Relaxed structures from a DFT study of the reaction CH3* + H* → CH4(g) (recombinative desorption) at two neighbouring top atoms (Si-CH3 and Si-H) on otherwise H-covered 4H-SiC(0001)

They can include metastable forms, forms that only their symmetry keeps from distorting, and reference structures, such as a clean host or a free molecule. Many lattices were held, and may come from another functional. Learned potentials proposed many of the starting structures, and made any amorphous part.

A slab (49 C, 26 H and 48 Si atoms), relaxed in r2SCAN+rVV10 with the first 36 atoms held:
123
Lattice="10.6518 0 0 -5.3259 9.2247 0 0 0 25" pbc="T T F"
H 1.775 0 6
H 7.101 0 6
H -0.888 1.538 6
H 4.438 1.538 6
H 1.775 3.075 6
H 7.101 3.075 6
H -0.888 4.612 6
H 4.438 4.612 6
H -3.551 6.15 6
H 1.775 6.15 6
H -0.888 7.687 6
H 4.438 7.687 6
C 1.775 0 7.08
C 7.101 0 7.08
C -0.888 1.538 7.08
C 4.438 1.538 7.08
C 1.775 3.075 7.08
C 7.101 3.075 7.08
C -0.888 4.612 7.08
C 4.438 4.612 7.08
C -3.551 6.15 7.08
C 1.775 6.15 7.08
C -0.888 7.687 7.08
C 4.438 7.687 7.08
Si 3.551 0 7.707
Si 8.877 0 7.707
Si 0.888 1.538 7.707
Si 6.213 1.538 7.707
Si -1.775 3.075 7.707
Si 3.551 3.075 7.707
Si 0.888 4.612 7.707
Si 6.213 4.612 7.707
Si -1.775 6.15 7.707
Si 3.551 6.15 7.707
Si -4.438 7.687 7.707
Si 0.888 7.687 7.707
C 3.55 0.001 9.589
C 8.877 0 9.588
C 0.888 1.538 9.589
C 6.213 1.538 9.588
C -1.774 3.075 9.589
C 3.55 3.075 9.589
C 0.888 4.612 9.589
C 6.213 4.612 9.588
C -1.775 6.15 9.589
C 3.55 6.149 9.589
C -4.438 7.688 9.588
C 0.887 7.687 9.588
Si 0.001 0.001 10.223
Si 5.325 0 10.221
Si 2.662 1.538 10.226
Si 7.989 1.538 10.221
Si 0.001 3.075 10.226
Si 5.325 3.075 10.224
Si -2.663 4.612 10.221
Si 2.662 4.611 10.225
Si 0 6.149 10.224
Si 5.326 6.15 10.223
Si -2.663 7.688 10.223
Si 2.663 7.687 10.221
C 0.001 0.002 12.114
C 5.325 0.001 12.11
C 2.662 1.538 12.118
C 7.99 1.538 12.11
C 0.001 3.075 12.118
C 5.324 3.075 12.115
C -2.663 4.612 12.111
C 2.662 4.611 12.118
C 0.001 6.148 12.115
C 5.326 6.15 12.112
C -2.663 7.688 12.112
C 2.663 7.686 12.11
Si 3.551 0 12.74
Si 6.215 1.538 12.736
Si -1.775 3.075 12.74
Si 6.214 4.612 12.739
Si -1.775 6.15 12.739
Si 3.55 6.149 12.74
Si -4.439 7.688 12.739
Si 0.887 7.688 12.736
Si 3.551 9.223 12.736
Si 0.888 1.539 12.752
Si 3.549 3.075 12.752
Si 0.889 4.611 12.752
C 3.551 0 14.626
C 0.888 1.54 14.64
C 6.217 1.538 14.618
C -1.775 3.075 14.626
C 3.548 3.074 14.641
C 0.889 4.611 14.641
C 6.215 4.613 14.623
C 3.551 6.15 14.626
C -1.776 6.151 14.623
C 0.886 7.69 14.619
C 6.213 7.686 14.622
C 3.549 9.221 14.618
Si 7.101 0 15.237
Si 4.446 1.535 15.24
Si 9.758 1.532 15.24
Si 7.101 3.075 15.24
Si -0.891 4.615 15.244
Si 4.442 4.614 15.244
Si -3.551 6.15 15.241
Si 1.774 6.158 15.24
Si -0.887 7.687 15.241
Si 4.438 7.688 15.24
Si -3.552 9.22 15.244
Si 1.775 3.075 15.296
H 7.101 0.001 16.728
H 4.485 1.51 16.73
H 9.718 1.512 16.73
H 7.096 3.072 16.732
H -0.916 4.626 16.735
H 4.464 4.63 16.735
H -3.551 6.15 16.732
H 1.777 6.202 16.73
H -0.883 7.683 16.732
H 4.439 7.693 16.731
H -3.549 9.193 16.735
C 1.775 3.072 17.167
H 2.495 2.351 17.562
H 0.792 2.807 17.563
H 2.038 4.054 17.568

A slab (49 C, 26 H and 48 Si atoms), relaxed in r2SCAN+rVV10 with the first 36 atoms held:
123
Lattice="10.6518 0 0 -5.3259 9.2247 0 0 0 25" pbc="T T F"
H 1.775 0 6
H 7.101 0 6
H -0.888 1.538 6
H 4.438 1.538 6
H 1.775 3.075 6
H 7.101 3.075 6
H -0.888 4.612 6
H 4.438 4.612 6
H -3.551 6.15 6
H 1.775 6.15 6
H -0.888 7.687 6
H 4.438 7.687 6
C 1.775 0 7.08
C 7.101 0 7.08
C -0.888 1.538 7.08
C 4.438 1.538 7.08
C 1.775 3.075 7.08
C 7.101 3.075 7.08
C -0.888 4.612 7.08
C 4.438 4.612 7.08
C -3.551 6.15 7.08
C 1.775 6.15 7.08
C -0.888 7.687 7.08
C 4.438 7.687 7.08
Si 3.551 0 7.707
Si 8.877 0 7.707
Si 0.888 1.538 7.707
Si 6.213 1.538 7.707
Si -1.775 3.075 7.707
Si 3.551 3.075 7.707
Si 0.888 4.612 7.707
Si 6.213 4.612 7.707
Si -1.775 6.15 7.707
Si 3.551 6.15 7.707
Si -4.438 7.687 7.707
Si 0.888 7.687 7.707
C 3.551 -0.001 9.588
C 8.878 0 9.589
C 0.888 1.538 9.59
C 6.214 1.537 9.588
C 3.55 3.074 9.59
C 8.875 3.074 9.587
C 0.887 4.612 9.589
C 6.214 4.612 9.587
C -1.776 6.151 9.588
C 3.55 6.15 9.587
C -4.438 7.688 9.589
C 0.888 7.687 9.588
Si 0.001 0 10.226
Si 5.326 -0.001 10.224
Si 2.664 1.534 10.225
Si 7.989 1.537 10.224
Si -0.002 3.074 10.222
Si 5.327 3.075 10.22
Si -2.663 4.613 10.222
Si 2.663 4.613 10.218
Si 5.325 6.149 10.223
Si -0.001 6.151 10.221
Si -2.663 7.688 10.228
Si 2.664 7.689 10.224
C 0.001 0 12.119
C 2.668 1.535 12.118
C 7.99 1.537 12.115
C -0.002 3.073 12.111
C 5.33 3.074 12.114
C -2.663 4.614 12.112
C 2.662 4.612 12.115
C 5.325 6.149 12.103
C -0.002 6.154 12.116
C -2.663 7.688 12.114
C 2.665 7.689 12.114
C 0 9.223 12.109
Si 8.88 0.001 12.749
Si 0.896 1.527 12.745
Si 6.214 1.531 12.741
Si 3.557 3.072 12.719
Si 8.874 3.076 12.739
Si 0.881 4.616 12.716
Si 6.214 4.618 12.738
Si -1.782 6.154 12.746
Si 3.556 6.154 12.738
Si 0.89 7.693 12.742
Si -4.434 7.689 12.758
Si -1.779 9.217 12.767
C 8.884 0.002 14.635
C 0.891 1.53 14.649
C 6.213 1.536 14.625
C 3.556 3.073 14.644
C 8.873 3.075 14.625
C 0.879 4.625 14.647
C 6.213 4.609 14.62
C -1.778 6.153 14.631
C 3.552 6.152 14.623
C 0.891 7.687 14.626
C 6.211 7.678 14.613
C -1.775 9.218 14.631
Si 1.761 3.065 14.974
Si 7.105 0.001 15.246
Si 7.095 3.074 15.24
Si -0.915 4.615 15.249
Si 4.448 4.63 15.24
Si 1.789 6.17 15.245
Si 7.089 6.161 15.246
Si -0.889 1.542 15.26
Si 4.44 1.502 15.253
Si -0.891 7.697 15.253
Si 4.461 7.688 15.251
Si -3.553 9.189 15.456
H 7.097 0.001 16.737
H 4.461 1.541 16.742
H -0.898 1.553 16.748
H 7.097 3.077 16.732
H -0.907 4.618 16.739
H 4.455 4.623 16.731
H 7.09 6.141 16.737
H 1.783 6.163 16.736
H -0.872 7.68 16.744
H 4.441 7.672 16.74
H 1.772 1.99 17.182
H 2.41 3.734 17.313
C 1.788 2.944 17.745
H 0.777 3.311 17.911
H 2.254 2.687 18.699
